Relaxed point defects in KTlC4N4 (I41/a)

Each is one defect in a periodic cell, named by the atoms that it adds and removes. Nearby atoms may have rearranged, and its site needn't be the most stable one. Unless it was free, the lattice is the bulk crystal's, which may come from another functional.

B in place of one C atom (BC31K8N32Tl8, charge +2, atomic moments summing to 0.6 μB), loosely relaxed in r2SCAN+rVV10:
80
Lattice="-7.3629 -7.3629 0 7.3629 -7.3629 0 0 0 14.5033" pbc="T T T"
N -1.361 -11.231 0.103
N -1.721 -4.208 0.129
N 1.944 -3.966 0.242
C 4.821 -8.464 0.386
C 2.261 -10.611 0.526
C -2.094 -8.168 0.554
C 2.597 -3.184 0.81
K 0.124 -5.649 1.917
K 0.182 -12.694 2.001
Tl 3.371 -9.533 2.05
Tl -3.436 -9.173 1.967
N 5.698 -7.335 2.803
C -4.725 -7.733 2.966
C -2.465 -3.351 3.026
C 2.537 -7.844 3.054
C -2.339 -10.589 3.217
N -1.803 -7.076 3.531
N -5.38 -6.925 3.488
N -1.702 -3.993 3.625
N 1.927 -3.85 3.588
N 1.798 -10.969 3.717
C 6.194 -7.904 3.691
N 2.018 -7.021 3.692
N -1.771 -11.374 3.864
C 1.205 -3.115 4.132
C -1.222 -7.738 4.294
C 1.1 -10.351 4.418
Tl -0.113 -1.735 5.206
K -3.665 -5.352 5.437
K 3.525 -5.257 5.598
Tl -0.13 -9.02 5.706
C -6.135 -7.758 6.331
C -1.451 -2.811 6.555
C 1.242 -7.721 6.802
C -1.504 -10.197 6.906
N 5.172 -7.232 6.942
N -5.455 -7.039 6.946
N 1.886 -3.356 7.209
N 2.074 -10.715 7.251
N -2.206 -7.093 7.301
N -2.122 -3.408 7.296
N 1.97 -7.012 7.37
N -2.263 -10.831 7.521
C 6 -6.642 7.512
C 1.378 -11.465 7.805
C 1.188 -3.997 7.885
C -1.511 -6.432 7.961
Tl 0.155 -12.944 8.715
K -4.083 -8.762 8.808
K 3.583 -8.949 8.957
Tl -0.15 -5.194 9.124
N -6.313 -6.963 10.12
C -1.545 -12.319 10.196
C 1.145 -6.529 10.324
C -1.272 -3.804 10.429
N 1.951 -10.794 10.736
N 1.912 -7.252 10.822
N -1.988 -8.035 10.856
N 4.931 -5.207 10.911
N 1.823 -2.822 10.905
B -7.136 -7.208 11.079
N -1.813 -2.992 11.068
C 2.508 -11.639 11.311
C -2.631 -7.214 11.377
C 2.403 -3.608 11.538
N 6.784 -7.506 12.139
K 0.249 -9.193 12.508
Tl -3.843 -5.769 12.524
Tl 3.509 -5.059 12.702
C 5.833 -7.368 12.897
K 0.08 -2.672 13.266
C 2.563 -6.742 13.632
C -5.194 -7.004 13.755
C -2.196 -11.653 13.914
C -2.453 -4.747 13.904
N 5.452 -8.022 13.989
N 1.672 -11.234 14.242
N 2.029 -7.556 14.269
N -5.931 -7.661 14.375
N -1.336 -7.633 14.354
